Relaxed structures: P63/mmc K3As(0001) on I-42d CuInS2(103)

4 cells of K3As(0001) on 2 of CuInS2(103), with [11-20] along [010]; the film is strained by −0.3% and −4.5% in the plane and +1.0% along its normal. The learned potential PET-MAD placed the film on the substrate, for up to three pairs of terminations. DFT then relaxed up to 6 Å on each side of the interface, with the rest of the substrate held and the rest of the film rigid, and the same atoms of each slab alone.

The interface (20 As, 32 Cu, 32 In, 60 K and 64 S atoms), relaxed in r2SCAN+rVV10:
208
Lattice="5.4971 0 0 0 19.8802 0 0 0 64" pbc="T T F"
S 1.48 9.697 7.084
S 4.228 19.637 7.084
Cu 2.813 1.105 7.869
S 1.555 6.146 7.858
Cu 0.065 11.045 7.869
S 4.303 16.087 7.858
Cu 0.409 8.055 8.205
Cu 3.158 17.995 8.205
In 0.388 4.387 8.886
In 3.136 14.327 8.886
S 1.416 2.138 9.086
S 4.165 12.078 9.086
In 5.398 0.118 9.181
In 2.65 10.058 9.181
S 4.122 8.059 9.587
S 1.374 17.999 9.587
Cu 2.554 6.288 9.894
Cu 5.303 16.228 9.894
S 3.955 4.421 10.425
S 1.206 14.361 10.425
Cu 2.846 2.458 10.89
Cu 0.097 12.398 10.89
S 4.157 0.634 11.31
S 1.408 10.574 11.31
In 5.477 8.569 11.593
In 2.728 18.509 11.593
S 1.538 6.65 11.96
S 4.286 16.59 11.96
In 0 4.74 12.376
In 2.748 14.681 12.376
S 1.374 2.693 12.67
S 4.123 12.633 12.67
Cu 0 0.91 13.143
Cu 2.748 10.85 13.143
S 3.963 8.935 13.527
S 1.215 18.875 13.527
Cu 2.748 7.02 13.911
Cu 0 16.96 13.911
S 4.123 5.238 14.383
S 1.374 15.178 14.383
In 2.748 3.19 14.678
In 0 13.13 14.678
S 4.282 1.275 15.062
S 1.534 11.215 15.062
In 0 9.3 15.445
In 2.748 19.241 15.445
S 1.374 7.253 15.74
S 4.123 17.193 15.74
Cu 0 5.47 16.213
Cu 2.748 15.41 16.213
S 1.215 3.555 16.597
S 3.963 13.495 16.597
Cu 0 1.64 16.98
Cu 2.748 11.58 16.98
S 4.123 9.798 17.453
S 1.374 19.738 17.453
In 2.748 7.75 17.748
In 0 17.69 17.748
S 4.282 5.835 18.132
S 1.534 15.775 18.132
In 2.748 3.92 18.515
In 0 13.86 18.515
S 4.123 1.873 18.81
S 1.374 11.813 18.81
Cu 2.748 0.09 19.283
Cu 0 10.03 19.283
S 1.215 8.115 19.667
S 3.963 18.055 19.667
Cu 0 6.2 20.05
Cu 2.748 16.14 20.05
S 1.374 4.418 20.523
S 4.123 14.358 20.523
In 0 2.37 20.818
In 2.748 12.31 20.818
S 1.534 0.455 21.202
S 4.282 10.395 21.202
In 2.748 8.48 21.585
In 0 18.42 21.585
S 4.123 6.433 21.88
S 1.374 16.373 21.88
Cu 2.748 4.65 22.353
Cu 0 14.59 22.353
S 3.963 2.735 22.737
S 1.215 12.675 22.737
Cu 2.748 0.82 23.12
Cu 0 10.76 23.12
S 1.374 8.978 23.593
S 4.123 18.918 23.593
In 0 6.93 23.888
In 2.748 16.87 23.888
S 1.534 5.015 24.271
S 4.282 14.955 24.271
In 0 3.1 24.655
In 2.748 13.04 24.655
S 1.374 1.053 24.95
S 4.123 10.993 24.95
Cu 2.748 9.21 25.423
Cu 0 19.15 25.423
S 3.93 7.292 25.727
S 1.206 17.229 25.807
Cu 2.773 5.374 26.179
Cu 5.483 15.302 26.219
S 4.093 3.562 26.626
S 1.335 13.452 26.693
In 2.615 1.627 27.092
In 5.357 11.396 27.094
S 4.31 19.647 27.302
S 1.521 9.576 27.39
In 0.02 7.564 27.637
In 2.822 17.784 27.639
S 1.293 5.473 27.883
S 3.951 15.536 27.997
Cu 0.027 3.652 28.448
Cu 2.646 13.644 28.64
In 0.756 15.428 28.908
S 1.232 1.825 29.128
S 4.106 11.968 29.065
Cu 2.929 10.021 29.299
Cu 5.389 19.87 29.328
S 3.852 7.922 29.357
S 1.219 17.836 29.542
S 4.016 4.106 30.082
In 2.327 6.018 30.166
S 1.899 14.326 30.855
S 4.123 0.194 31.186
K 4.022 16.947 31.185
In 2.795 2.32 31.304
S 2.509 10.178 31.579
K 5.423 8.683 31.659
K 1.403 19.245 32.334
In 1.911 12.339 32.382
K 5.271 4.688 32.625
K 2.304 6.408 33.698
K 1.774 15.735 33.776
As 2.108 2.781 33.87
K 4.704 0.908 34.106
K 4.561 10.741 34.085
As 4.617 17.5 34.655
As 4.988 7.484 34.847
As 1.786 12.629 34.873
K 4.568 14.32 35.915
K 4.769 4.353 35.987
K 2.034 9.185 36.029
K 1.935 18.878 36.082
K 1.952 2.535 37.944
K 4.701 7.506 37.944
K 1.952 12.476 37.944
K 4.701 17.446 37.944
K 4.701 0.87 39.667
As 4.701 4.151 39.668
K 1.953 5.84 39.667
As 1.952 9.121 39.668
K 4.701 10.81 39.667
As 4.701 14.091 39.668
K 1.953 15.78 39.667
As 1.952 19.061 39.668
K 1.952 2.534 41.39
K 4.7 7.504 41.39
K 1.952 12.474 41.39
K 4.7 17.445 41.39
K 4.699 4.202 43.081
K 1.95 9.172 43.081
K 4.699 14.142 43.081
K 1.95 19.112 43.081
K 4.698 0.897 44.804
As 1.95 2.588 44.803
K 1.95 5.867 44.804
As 4.698 7.558 44.803
K 4.698 10.837 44.804
As 1.95 12.528 44.803
K 1.95 15.807 44.804
As 4.698 17.498 44.803
K 4.699 4.203 46.526
K 1.95 9.173 46.526
K 4.699 14.143 46.526
K 1.95 19.113 46.526
K 1.952 2.535 48.22
K 4.701 7.506 48.22
K 1.952 12.476 48.22
K 4.701 17.446 48.22
K 4.701 0.87 49.943
As 4.701 4.151 49.944
K 1.953 5.84 49.943
As 1.952 9.121 49.944
K 4.701 10.81 49.943
As 4.701 14.091 49.944
K 1.953 15.78 49.943
As 1.952 19.061 49.944
K 1.952 2.534 51.666
K 4.7 7.504 51.666
K 1.952 12.474 51.666
K 4.7 17.445 51.666
K 4.699 4.225 53.377
K 1.951 9.195 53.377
K 4.699 14.165 53.377
K 1.951 19.135 53.377
K 4.698 0.942 55.121
As 1.946 2.646 55.113
K 1.949 5.912 55.121
As 4.694 7.616 55.113
K 4.698 10.882 55.121
As 1.946 12.586 55.113
K 1.949 15.852 55.121
As 4.694 17.556 55.113
K 4.697 4.158 56.917
K 1.949 9.128 56.917
K 4.697 14.098 56.917
K 1.949 19.068 56.917

The strained slab of P63/mmc K3As(0001) alone (20 As and 60 K atoms), relaxed in r2SCAN+rVV10:
80
Lattice="5.4971 0 0 0 19.8802 0 0 0 38.4" pbc="T T F"
K 1.946 8.383 7.086
K 1.952 18.327 7.075
K 4.691 4.479 7.303
K 4.709 14.408 7.299
K 4.7 0.913 8.328
K 4.695 10.855 8.338
As 4.695 7.543 8.921
As 4.701 17.48 8.911
As 1.951 2.658 9.008
As 1.948 12.6 9.01
K 1.948 5.88 9.646
K 1.953 15.821 9.627
K 1.949 9.435 10.549
K 1.953 19.372 10.544
K 4.7 3.872 10.685
K 4.699 13.835 10.684
K 1.952 2.536 12.373
K 4.701 7.506 12.373
K 1.952 12.476 12.373
K 4.701 17.446 12.373
K 4.701 0.87 14.095
As 4.7 4.151 14.096
K 1.953 5.84 14.095
As 1.952 9.121 14.096
K 4.701 10.81 14.095
As 4.7 14.091 14.096
K 1.953 15.78 14.095
As 1.952 19.061 14.096
K 1.952 2.534 15.818
K 4.7 7.505 15.818
K 1.952 12.474 15.818
K 4.7 17.445 15.818
K 4.699 4.202 17.51
K 1.95 9.172 17.51
K 4.699 14.142 17.51
K 1.95 19.112 17.51
K 4.698 0.897 19.232
As 1.95 2.588 19.232
K 1.949 5.867 19.232
As 4.698 7.558 19.232
K 4.698 10.837 19.232
As 1.95 12.528 19.232
K 1.949 15.808 19.232
As 4.698 17.498 19.232
K 4.699 4.203 20.954
K 1.95 9.173 20.954
K 4.699 14.143 20.954
K 1.95 19.113 20.954
K 1.952 2.536 22.649
K 4.701 7.506 22.649
K 1.952 12.476 22.649
K 4.701 17.446 22.649
K 4.701 0.87 24.371
As 4.7 4.151 24.372
K 1.953 5.84 24.371
As 1.952 9.121 24.372
K 4.701 10.81 24.371
As 4.7 14.091 24.372
K 1.953 15.78 24.371
As 1.952 19.061 24.372
K 1.952 2.534 26.094
K 4.7 7.505 26.094
K 1.952 12.474 26.094
K 4.7 17.445 26.094
K 4.699 4.225 27.806
K 1.95 9.195 27.806
K 4.699 14.165 27.806
K 1.95 19.135 27.806
K 4.698 0.942 29.549
As 1.945 2.646 29.541
K 1.949 5.912 29.549
As 4.694 7.616 29.541
K 4.698 10.882 29.549
As 1.945 12.586 29.541
K 1.949 15.852 29.549
As 4.694 17.556 29.541
K 4.697 4.158 31.346
K 1.948 9.128 31.346
K 4.697 14.098 31.346
K 1.948 19.068 31.346

The interface (20 As, 32 Cu, 32 In, 60 K and 64 S atoms), relaxed in r2SCAN+rVV10:
208
Lattice="5.4971 0 0 0 19.8802 0 0 0 64" pbc="T T F"
S 1.615 1.602 6.991
S 4.363 11.542 6.991
S 4.259 7.577 7.805
S 1.511 17.517 7.805
In 3.168 9.812 7.941
In 0.419 19.752 7.941
S 4.051 3.594 8.693
S 1.302 13.534 8.693
In 3.095 5.795 8.921
In 0.346 15.735 8.921
Cu 2.523 1.773 9.017
Cu 5.271 11.713 9.017
S 1.226 9.82 9.495
S 3.974 19.76 9.495
Cu 5.376 7.92 9.787
Cu 2.628 17.86 9.787
S 1.232 6.123 10.447
S 3.981 16.063 10.447
In 5.492 3.933 10.648
In 2.744 13.873 10.648
S 1.545 2.067 11.085
S 4.294 12.007 11.085
In 5.454 0.182 11.457
In 2.705 10.123 11.457
S 4.119 8.098 11.734
S 1.37 18.038 11.734
Cu 2.752 6.288 12.184
Cu 0.004 16.229 12.184
S 3.963 4.375 12.605
S 1.215 14.316 12.605
Cu 2.748 2.46 12.988
Cu 0 12.4 12.988
S 4.123 0.678 13.461
S 1.374 10.618 13.461
In 0 8.57 13.756
In 2.748 18.511 13.756
S 1.534 6.655 14.14
S 4.282 16.595 14.14
In 0 4.74 14.523
In 2.748 14.681 14.523
S 1.374 2.693 14.818
S 4.123 12.633 14.818
Cu 0 0.91 15.291
Cu 2.748 10.85 15.291
S 3.963 8.935 15.675
S 1.215 18.875 15.675
Cu 2.748 7.02 16.058
Cu 0 16.96 16.058
S 4.123 5.238 16.531
S 1.374 15.178 16.531
In 2.748 3.19 16.826
In 0 13.13 16.826
S 4.282 1.275 17.21
S 1.534 11.215 17.21
In 0 9.3 17.593
In 2.748 19.241 17.593
S 1.374 7.253 17.888
S 4.123 17.193 17.888
Cu 0 5.47 18.361
Cu 2.748 15.41 18.361
S 1.215 3.555 18.744
S 3.963 13.495 18.744
Cu 0 1.64 19.128
Cu 2.748 11.58 19.128
S 4.123 9.798 19.601
S 1.374 19.738 19.601
In 2.748 7.75 19.896
In 0 17.69 19.896
S 4.282 5.835 20.279
S 1.534 15.775 20.279
In 2.748 3.92 20.663
In 0 13.86 20.663
S 4.123 1.873 20.958
S 1.374 11.813 20.958
Cu 2.748 0.09 21.431
Cu 0 10.03 21.431
S 1.215 8.115 21.814
S 3.963 18.055 21.814
Cu 0 6.2 22.198
Cu 2.748 16.14 22.198
S 1.374 4.418 22.671
S 4.123 14.358 22.671
In 0 2.37 22.966
In 2.748 12.31 22.966
S 1.534 0.455 23.349
S 4.282 10.395 23.349
In 2.748 8.48 23.733
In 0 18.42 23.733
S 4.123 6.433 24.028
S 1.374 16.373 24.028
Cu 2.748 4.65 24.501
Cu 0 14.59 24.501
S 3.963 2.735 24.884
S 1.215 12.675 24.884
Cu 2.748 0.82 25.268
Cu 0 10.76 25.268
S 1.374 8.978 25.741
S 4.123 18.918 25.741
In 5.464 6.941 26.088
In 2.724 16.877 26.081
S 1.551 5.047 26.433
S 4.288 14.969 26.431
In 0.03 3.137 26.76
In 2.768 13.068 26.779
S 1.351 1.057 27.056
S 4.122 10.998 27.073
Cu 2.816 9.155 27.564
Cu 0.025 19.134 27.593
S 1.114 17.155 27.904
S 3.948 7.229 27.985
Cu 2.466 5.495 28.536
Cu 5.164 15.417 28.555
S 4.085 3.684 28.727
S 1.35 13.618 28.767
In 2.813 1.55 29.003
In 0.122 11.472 29.006
S 4.198 19.443 29.44
S 1.584 9.518 29.472
Cu 0.529 3.897 29.943
Cu 3.282 13.775 30.015
In 2.195 17.783 30.123
In 5.117 7.845 30.241
Cu 3.563 9.933 30.428
S 3.897 15.863 30.435
S 1.278 5.913 30.468
Cu 0.602 19.845 30.509
S 1.334 2.034 30.977
S 4.233 11.995 31.048
K 3.503 4.293 31.724
K 0.776 14.598 31.772
K 1.382 10.708 32.429
K 3.349 0.224 32.546
K 2.518 7.224 33.436
K 2.792 16.859 33.729
K 0.344 2.275 34.017
K 4.685 12.207 34.243
As 5.222 8.885 34.766
As 0.079 18.8 34.776
As 2.994 3.799 34.9
As 2.03 13.724 34.852
K 0.015 5.645 35.93
K 5.222 15.608 36.145
K 2.771 0.523 36.207
K 2.409 10.386 36.182
K 2.584 3.849 38.06
K 5.332 8.819 38.06
K 2.584 13.789 38.06
K 5.332 18.759 38.06
As 2.584 0.494 39.783
K 5.333 2.183 39.782
As 5.332 5.464 39.783
K 2.584 7.153 39.782
As 2.584 10.434 39.783
K 5.333 12.123 39.782
As 5.332 15.404 39.783
K 2.584 17.093 39.782
K 2.584 3.847 41.505
K 5.332 8.817 41.505
K 2.584 13.787 41.505
K 5.332 18.758 41.505
K 2.582 0.545 43.197
K 5.331 5.515 43.197
K 2.582 10.485 43.197
K 5.331 15.455 43.197
K 5.33 2.21 44.919
As 2.582 3.901 44.919
K 2.581 7.18 44.919
As 5.33 8.871 44.919
K 5.33 12.15 44.919
As 2.582 13.841 44.919
K 2.581 17.12 44.919
As 5.33 18.811 44.919
K 2.582 0.546 46.642
K 5.331 5.516 46.642
K 2.582 10.486 46.642
K 5.331 15.456 46.642
K 2.584 3.849 48.336
K 5.332 8.819 48.336
K 2.584 13.789 48.336
K 5.332 18.759 48.336
As 2.584 0.494 50.059
K 5.333 2.183 50.058
As 5.332 5.464 50.059
K 2.584 7.153 50.058
As 2.584 10.434 50.059
K 5.333 12.123 50.058
As 5.332 15.404 50.059
K 2.584 17.093 50.058
K 2.584 3.847 51.781
K 5.332 8.817 51.781
K 2.584 13.787 51.781
K 5.332 18.758 51.781
K 2.582 0.568 53.493
K 5.331 5.538 53.493
K 2.582 10.508 53.493
K 5.331 15.478 53.493
K 5.33 2.255 55.236
As 2.577 3.959 55.228
K 2.581 7.225 55.236
As 5.326 8.929 55.228
K 5.33 12.195 55.236
As 2.577 13.899 55.228
K 2.581 17.165 55.236
As 5.326 18.869 55.228
K 2.58 0.501 57.033
K 5.329 5.471 57.033
K 2.58 10.441 57.033
K 5.329 15.411 57.033
